Relaxed structures: Fm-3m SrS(100) on Pm-3m PbTiO3(100)

4 cells of SrS(100) on 5 of PbTiO3(100), with [01-1] along [012]; the film is strained by +3.1% and +3.1% in the plane and −0.9% along its normal. The learned potential PET-MAD placed the film on the substrate, for up to three pairs of terminations. DFT then relaxed up to 6 Å on each side of the interface, with the rest of the substrate held and the rest of the film rigid, and the same atoms of each slab alone.

The interface (75 O, 25 Pb, 24 S, 24 Sr and 25 Ti atoms), relaxed in r2SCAN+rVV10:
173
Lattice="3.9296 7.8592 0 -7.8592 3.9296 0 0 0 50.4" pbc="T T F"
O -2.101 1.958 7.593
Pb -7.421 3.977 7.608
Pb -3.491 3.977 7.608
Pb 0.438 3.977 7.608
O -6.03 5.888 7.593
O -2.101 5.888 7.593
O 1.829 5.888 7.593
Pb -3.491 7.907 7.608
Pb 0.438 7.907 7.608
O -2.101 9.817 7.593
O -0.039 1.934 9.514
Ti -1.837 1.986 9.467
O -6.017 3.921 9.476
O -2.087 3.921 9.476
O 1.842 3.921 9.476
Ti -5.766 5.916 9.467
O -3.969 5.864 9.514
Ti -1.837 5.916 9.467
O -0.039 5.864 9.514
Ti 2.093 5.916 9.467
O -2.087 7.851 9.476
O 1.842 7.851 9.476
O -3.969 9.793 9.514
Ti -1.837 9.846 9.467
O -0.039 9.793 9.514
O -2.051 1.951 11.49
Pb -7.649 3.962 11.522
Pb -3.72 3.962 11.522
Pb 0.21 3.962 11.522
O -5.981 5.88 11.49
O -2.051 5.88 11.49
O 1.879 5.88 11.49
Pb -3.72 7.891 11.522
Pb 0.21 7.891 11.522
O -2.051 9.81 11.49
O -3.93 1.965 13.45
Ti -1.965 1.965 13.45
O 0 1.965 13.45
O -5.894 3.93 13.45
O -1.965 3.93 13.45
O 1.965 3.93 13.45
Ti -5.894 5.894 13.45
O -3.93 5.894 13.45
Ti -1.965 5.894 13.45
O 0 5.894 13.45
Ti 1.965 5.894 13.45
O -1.965 7.859 13.45
O 1.965 7.859 13.45
O -3.93 9.824 13.45
Ti -1.965 9.824 13.45
Pb 0 0 15.415
O -1.965 1.965 15.415
Pb -3.93 3.93 15.415
Pb 0 3.93 15.415
O -5.894 5.894 15.415
O -1.965 5.894 15.415
O 1.965 5.894 15.415
Pb -3.93 7.859 15.415
Pb 0 7.859 15.415
O -1.965 9.824 15.415
O -3.93 1.965 17.38
Ti -1.965 1.965 17.38
O 0 1.965 17.38
O -5.894 3.93 17.38
O -1.965 3.93 17.38
O 1.965 3.93 17.38
Ti -5.894 5.894 17.38
O -3.93 5.894 17.38
Ti -1.965 5.894 17.38
O 0 5.894 17.38
Ti 1.965 5.894 17.38
O -1.965 7.859 17.38
O 1.965 7.859 17.38
O -3.93 9.824 17.38
Ti -1.965 9.824 17.38
Pb 0 0 19.345
O -1.965 1.965 19.345
Pb -3.93 3.93 19.345
Pb 0 3.93 19.345
O -5.894 5.894 19.345
O -1.965 5.894 19.345
O 1.965 5.894 19.345
Pb -3.93 7.859 19.345
Pb 0 7.859 19.345
O -1.965 9.824 19.345
O -3.913 5.819 21.222
Ti -5.941 5.973 21.233
O -5.887 7.85 21.18
O -3.882 1.942 21.311
O 0.026 1.939 21.291
Ti -2.008 1.951 21.293
O -1.921 3.869 21.328
Ti 1.911 5.929 21.337
Ti -2.017 6.01 21.261
O -1.931 7.834 21.264
O 1.996 7.822 21.321
O -3.889 9.772 21.323
Ti -2.038 9.883 21.316
O -5.829 3.903 21.355
O 0.019 5.829 21.351
Pb -0.138 3.922 23.113
Pb -3.952 3.977 23.082
O -2.103 5.818 23.231
O -5.818 6.122 23.187
O 2.057 5.722 23.328
O -1.841 9.704 23.323
O -1.937 1.963 23.451
Pb 0.01 8.071 23.577
Pb -3.924 8.172 23.554
Pb 3.641 7.895 23.68
O -5.817 4.006 24.837
O -0.136 5.724 24.899
Ti -5.867 5.969 24.944
Ti -2.118 5.995 25.037
Ti -1.888 10.115 25.217
O 0.109 1.909 25.315
O -3.949 5.825 25.269
Ti 1.572 5.754 25.266
O -1.792 7.756 25.328
O 1.958 7.559 25.389
O -3.676 9.834 25.426
Ti -1.938 2.176 25.478
O -5.837 7.793 25.457
O 0.081 9.713 25.467
O -1.986 3.961 25.608
Sr -0.567 8.334 27.741
S -5.546 3.393 27.839
S 0.631 5.619 27.848
S -1.635 1.72 27.901
Sr 1.343 2.805 27.934
Sr -4.378 10.448 27.863
Sr -2.826 4.529 27.969
S -3.51 7.411 28.094
Sr -1.587 1.6 30.895
Sr -5.517 3.519 30.873
S -2.55 4.517 30.895
Sr 0.418 5.562 30.872
S -6.513 6.51 30.865
Sr -3.511 7.5 30.916
S -0.554 8.462 30.854
S -4.506 10.473 30.88
S -1.567 1.598 33.862
S -5.496 3.563 33.862
Sr -2.549 4.545 33.862
S 0.398 5.528 33.862
Sr -6.479 6.51 33.862
S -3.531 7.492 33.862
Sr -0.584 8.475 33.862
Sr -4.514 10.44 33.862
Sr -1.567 1.598 36.847
Sr -5.496 3.563 36.847
S -2.549 4.545 36.847
Sr 0.398 5.528 36.847
S -6.479 6.51 36.847
Sr -3.531 7.492 36.847
S -0.584 8.475 36.847
S -4.514 10.44 36.847
S -1.568 1.599 39.829
S -5.497 3.564 39.829
Sr -2.544 4.549 39.84
S 0.397 5.529 39.829
Sr -6.473 6.514 39.84
S -3.533 7.493 39.829
Sr -0.579 8.479 39.84
Sr -4.508 10.444 39.84
Sr -1.568 1.598 42.748
Sr -5.497 3.562 42.748
Sr 0.397 5.527 42.748
Sr -3.533 7.492 42.748
S -2.55 4.544 42.799
S -6.48 6.509 42.799
S -0.586 8.474 42.799
S -4.515 10.439 42.799

The strained slab of Fm-3m SrS(100) alone (24 S and 24 Sr atoms), relaxed in r2SCAN+rVV10:
48
Lattice="3.9296 7.8592 0 -7.8592 3.9296 0 0 0 28" pbc="T T F"
S -1.577 1.613 6.556
S -5.506 3.578 6.556
Sr -2.559 4.56 6.607
S 0.388 5.543 6.556
Sr -6.489 6.525 6.607
S -3.541 7.508 6.556
Sr -0.594 8.49 6.607
Sr -4.524 10.455 6.607
Sr -1.577 1.615 9.513
Sr -5.506 3.579 9.513
S -2.56 4.563 9.525
Sr 0.388 5.544 9.513
S -6.49 6.527 9.525
Sr -3.541 7.509 9.513
S -0.595 8.492 9.525
S -4.525 10.457 9.525
S -1.576 1.614 12.506
S -5.506 3.579 12.506
Sr -2.558 4.562 12.506
S 0.389 5.544 12.506
Sr -6.488 6.526 12.506
S -3.541 7.509 12.506
Sr -0.594 8.491 12.506
Sr -4.523 10.456 12.506
Sr -1.576 1.614 15.491
Sr -5.506 3.579 15.491
S -2.558 4.562 15.491
Sr 0.389 5.544 15.491
S -6.488 6.526 15.491
Sr -3.541 7.509 15.491
S -0.594 8.491 15.491
S -4.523 10.456 15.491
S -1.577 1.615 18.473
S -5.507 3.58 18.473
Sr -2.553 4.566 18.484
S 0.388 5.545 18.473
Sr -6.483 6.53 18.484
S -3.542 7.51 18.473
Sr -0.588 8.495 18.484
Sr -4.518 10.46 18.484
Sr -1.577 1.614 21.392
Sr -5.507 3.579 21.392
S -2.56 4.561 21.444
Sr 0.388 5.544 21.392
S -6.489 6.526 21.444
Sr -3.542 7.508 21.392
S -0.595 8.49 21.444
S -4.524 10.455 21.444

The interface (75 O, 25 Pb, 24 S, 24 Sr and 25 Ti atoms), relaxed in r2SCAN+rVV10:
173
Lattice="3.9296 7.8592 0 -7.8592 3.9296 0 0 0 50.4" pbc="T T F"
O -3.872 2.022 7.465
O 0.057 2.022 7.465
O -5.832 3.98 7.469
O -1.902 3.98 7.469
O -3.872 5.951 7.465
O 0.057 5.951 7.465
O -5.832 7.91 7.469
O -1.902 7.91 7.469
O 2.028 7.91 7.469
O -3.872 9.881 7.465
Ti -2.044 1.895 7.609
Ti -5.974 5.824 7.609
Ti -2.044 5.824 7.609
Ti 1.885 5.824 7.609
Ti -2.044 9.754 7.609
Pb -4.052 3.829 9.3
Pb -0.123 3.829 9.3
Pb -4.052 7.758 9.3
Pb -0.123 7.758 9.3
Pb 3.807 7.758 9.3
O -1.912 2.011 9.433
O -5.841 5.941 9.433
O -1.912 5.941 9.433
O 2.018 5.941 9.433
O -1.912 9.871 9.433
O -3.887 2.012 11.432
O 0.042 2.012 11.432
O -5.838 3.965 11.433
O -1.908 3.965 11.433
O -3.887 5.941 11.432
O 0.043 5.941 11.432
O -5.838 7.894 11.433
O -1.908 7.894 11.433
O 2.021 7.894 11.433
O -3.887 9.871 11.432
Ti -2.035 1.903 11.454
Ti -5.965 5.833 11.454
Ti -2.035 5.833 11.454
Ti 1.895 5.833 11.454
Ti -2.035 9.762 11.454
Pb 0 0 13.374
O -1.965 1.965 13.374
Pb -3.93 3.93 13.374
Pb 0 3.93 13.374
O -5.894 5.894 13.374
O -1.965 5.894 13.374
O 1.965 5.894 13.374
Pb -3.93 7.859 13.374
Pb 0 7.859 13.374
O -1.965 9.824 13.374
O -3.93 1.965 15.339
Ti -1.965 1.965 15.339
O 0 1.965 15.339
O -5.894 3.93 15.339
O -1.965 3.93 15.339
O 1.965 3.93 15.339
Ti -5.894 5.894 15.339
O -3.93 5.894 15.339
Ti -1.965 5.894 15.339
O 0 5.894 15.339
Ti 1.965 5.894 15.339
O -1.965 7.859 15.339
O 1.965 7.859 15.339
O -3.93 9.824 15.339
Ti -1.965 9.824 15.339
Pb 0 0 17.304
O -1.965 1.965 17.304
Pb -3.93 3.93 17.304
Pb 0 3.93 17.304
O -5.894 5.894 17.304
O -1.965 5.894 17.304
O 1.965 5.894 17.304
Pb -3.93 7.859 17.304
Pb 0 7.859 17.304
O -1.965 9.824 17.304
O -3.93 1.965 19.268
Ti -1.965 1.965 19.268
O 0 1.965 19.268
O -5.894 3.93 19.268
O -1.965 3.93 19.268
O 1.965 3.93 19.268
Ti -5.894 5.894 19.268
O -3.93 5.894 19.268
Ti -1.965 5.894 19.268
O 0 5.894 19.268
Ti 1.965 5.894 19.268
O -1.965 7.859 19.268
O 1.965 7.859 19.268
O -3.93 9.824 19.268
Ti -1.965 9.824 19.268
O -1.98 1.989 21.212
Pb 0.066 3.802 21.179
Pb -7.741 3.915 21.16
Pb -3.733 3.854 21.201
O -6.017 5.887 21.219
O 1.9 5.965 21.232
Pb 0.23 7.843 21.228
Pb -3.713 7.856 21.195
O -2.061 9.813 21.212
O -2.019 5.921 21.263
O -3.93 2.001 23.089
O 1.846 3.893 23.094
O -6.033 3.946 23.153
Ti 2.055 5.758 23.208
Ti -5.777 5.901 23.181
O -3.956 5.851 23.21
Ti -1.851 5.874 23.239
O -0.038 6.008 23.228
Ti -1.809 9.835 23.212
O -3.978 9.872 23.223
O -1.981 3.968 23.273
O -2.094 7.886 23.269
O -0.088 1.944 23.354
O 1.901 7.867 23.398
Ti -1.999 2.021 23.477
Pb -7.703 3.889 24.796
Pb 0.283 3.662 25.148
O 1.832 5.686 25.093
O -5.93 5.886 25.115
O -2.028 9.936 25.061
Pb -3.884 4.391 25.242
Pb 0.44 7.497 25.171
O -2.216 2.011 25.289
O -2.045 5.972 25.27
Pb -3.322 8.065 25.253
Sr -2.997 1.955 27.859
Sr -1.278 5.928 27.947
S -0.136 2.979 28.104
S -4.124 4.914 28.114
S 1.784 6.948 28.098
Sr -5.178 7.937 28.142
S -2.212 8.79 28.091
Sr -7.013 3.912 28.158
S -3.128 1.989 30.991
Sr -0.209 2.977 31.048
S -7.055 3.941 31.047
S -1.18 5.904 31.009
Sr 1.744 6.92 31.032
S -5.109 7.879 31.047
Sr -2.129 8.835 31.029
Sr -4.093 4.911 31.054
Sr -3.136 1.981 34.016
S -0.188 2.963 34.016
Sr -7.065 3.946 34.016
S -4.118 4.928 34.016
Sr -1.171 5.911 34.016
S 1.776 6.893 34.016
Sr -5.1 7.875 34.016
S -2.153 8.858 34.016
S -3.136 1.981 37.001
Sr -0.188 2.963 37.001
S -7.065 3.946 37.001
Sr -4.118 4.928 37.001
S -1.171 5.911 37.001
Sr 1.776 6.893 37.001
S -5.1 7.875 37.001
Sr -2.153 8.858 37.001
Sr -3.13 1.985 39.994
S -0.19 2.964 39.983
Sr -7.06 3.95 39.994
S -4.119 4.929 39.983
Sr -1.165 5.915 39.994
S 1.775 6.894 39.983
Sr -5.095 7.879 39.994
S -2.154 8.859 39.983
Sr -0.19 2.963 42.902
Sr -4.119 4.928 42.902
Sr 1.775 6.893 42.902
Sr -2.154 8.857 42.902
S -3.137 1.98 42.954
S -7.066 3.945 42.954
S -1.172 5.91 42.954
S -5.102 7.874 42.954
